Relaxed structures from a DFT study of O on C's site next to interstitial O in SiC (P63mc)

They can include metastable forms and reference structures, such as a clean host or a free molecule. Learned potentials proposed many of the starting structures, and made any amorphous part.

A periodic cell (C79O2Si80), relaxed in r2SCAN:
161
Lattice="-6.1558 10.6621 0 7.6947 -2.6655 -10.0771 -12.3115 -5.3311 0" pbc="T T T"
Si -3.075 -5.345 -10.057
Si -4.618 -2.668 -10.075
Si -1.523 -2.67 -10.054
Si 4.614 -2.667 -10.076
Si 0.003 -0.003 -10.074
Si -10.773 2.666 -10.073
Si -1.533 2.661 -10.074
O -5.416 4.922 -8.795
C -6.203 -5.328 -8.191
C -3.195 -5.331 -8.182
C -7.706 -2.664 -8.191
C -4.639 -2.654 -8.187
C 1.485 -2.742 -8.181
C 4.603 -2.67 -8.186
C -1.59 -2.58 -8.181
C -9.214 0.02 -8.188
C -6.162 0.016 -8.188
C -3.083 0 -8.19
C -0.001 0.001 -8.184
C 3.053 -0.017 -8.19
C -4.565 2.582 -8.192
C -10.782 2.667 -8.183
C -1.518 2.656 -8.183
C 1.549 2.672 -8.187
C -7.666 2.752 -8.181
C -2.963 5.324 -8.188
C 0.04 5.329 -8.187
Si -4.687 -6.22 -7.556
Si -6.172 -3.551 -7.561
Si -3.103 -3.542 -7.552
Si -7.692 -0.883 -7.56
Si -4.625 -0.878 -7.559
Si 1.518 -0.914 -7.558
Si 4.59 -0.895 -7.56
Si -1.563 -0.848 -7.551
Si -3.051 1.745 -7.553
Si -9.225 1.798 -7.553
Si -6.146 1.799 -7.551
Si 0.017 1.777 -7.553
Si 3.072 1.771 -7.559
Si -4.438 4.344 -7.647
Si -1.474 4.434 -7.552
Si 1.565 4.45 -7.554
Si -0.004 7.102 -7.556
O -6.912 5.759 -7.536
Si -3.085 7.085 -7.547
Si -0.125 -3.42 -7.428
Si -7.889 4.479 -7.425
C -7.708 -6.222 -5.667
C -9.235 -3.553 -5.665
C -6.159 -3.555 -5.667
C -3.075 -3.557 -5.656
C -10.771 -0.89 -5.658
C -7.696 -0.887 -5.666
C -4.62 -0.883 -5.665
C -1.553 -0.867 -5.653
C 1.531 -0.885 -5.666
C -12.318 1.773 -5.66
C -9.241 1.767 -5.656
C -6.168 1.787 -5.663
C -3.08 1.786 -5.659
C 0.004 1.781 -5.656
C -10.796 4.437 -5.662
C -1.537 4.441 -5.659
C -4.647 4.463 -5.748
C -3.087 7.114 -5.655
C -7.763 4.399 -5.572
C -6.153 7.183 -5.574
Si -4.613 -2.666 -5.05
Si -6.158 0.01 -5.052
Si 3.067 -0.001 -5.052
Si -4.629 2.68 -5.06
Si -6.188 5.348 -5.072
Si -3.091 5.335 -5.06
Si -6.166 -5.336 -5.048
Si -10.768 -2.664 -5.032
Si -7.695 -2.664 -5.046
Si -1.555 -2.638 -5.002
Si -12.312 -0.001 -5.033
Si -9.234 -0.009 -5.032
Si -3.087 0.013 -5.031
Si -0.005 0.005 -5.034
Si -7.713 2.643 -4.998
Si -10.779 2.661 -5.037
Si -1.537 2.668 -5.033
Si -9.268 5.329 -5.003
Si -4.607 8.02 -5
Si -1.544 7.996 -5.039
C -9.246 -5.339 -3.173
C -7.684 -2.672 -3.158
C -4.602 -2.67 -3.169
C -6.155 0.014 -3.174
C -13.851 2.664 -3.15
C -4.619 2.677 -3.164
C -12.304 5.317 -3.169
C -6.157 5.331 -3.166
C -3.086 5.328 -3.165
C -10.764 -2.665 -3.136
C -12.311 -0.003 -3.147
C -9.229 -0.013 -3.136
C -3.083 0.005 -3.144
C -0.001 0.001 -3.145
C -10.768 2.655 -3.149
C -7.697 2.65 -3.123
C -1.537 2.666 -3.145
C -9.246 5.332 -3.126
C -7.7 8.005 -3.127
C -4.606 8.004 -3.123
Si -7.694 -4.477 -2.572
Si -6.125 -1.761 -2.575
Si -10.771 -4.445 -2.518
Si -12.308 -1.778 -2.512
Si -9.218 -1.79 -2.499
Si -3.076 -1.772 -2.512
Si -13.854 0.885 -2.524
Si -10.769 0.879 -2.513
Si -7.692 0.879 -2.507
Si -4.621 0.896 -2.524
Si -1.54 0.89 -2.514
Si -12.306 3.542 -2.525
Si -9.235 3.548 -2.508
Si -15.382 3.558 -2.508
Si -6.157 3.557 -2.521
Si -3.08 3.556 -2.524
Si -10.779 6.221 -2.515
Si -7.695 6.22 -2.517
Si -4.62 6.219 -2.522
Si -6.152 8.888 -2.508
C -6.092 -1.751 -0.722
C -13.841 6.154 -0.717
C -10.771 -4.445 -0.623
C -12.303 -1.779 -0.62
C -9.176 -1.814 -0.56
C -13.853 0.886 -0.627
C -10.763 0.869 -0.621
C -7.691 0.882 -0.617
C -4.624 0.888 -0.621
C -1.539 0.889 -0.619
C -12.299 3.531 -0.635
C -9.231 3.548 -0.617
C -15.381 3.565 -0.612
C -6.155 3.556 -0.624
C -3.081 3.554 -0.628
C -10.77 6.217 -0.62
C -7.688 6.218 -0.622
C -4.615 6.222 -0.625
C -9.213 8.887 -0.625
C -6.146 8.888 -0.618
Si -7.559 -2.742 -0.181
Si -6.165 -0.021 -0.009
Si -16.919 2.671 -0.001
Si -13.847 2.666 0
Si -10.766 2.651 0
Si -4.622 2.662 -0.002
Si -1.543 2.666 -0.001
Si -12.301 5.303 -0.014
Si -6.151 5.332 0.001
Si -3.08 5.33 -0.003
Si -15.379 5.352 -0.008
Si -10.745 8 -0.01
Si -7.68 7.996 0.001
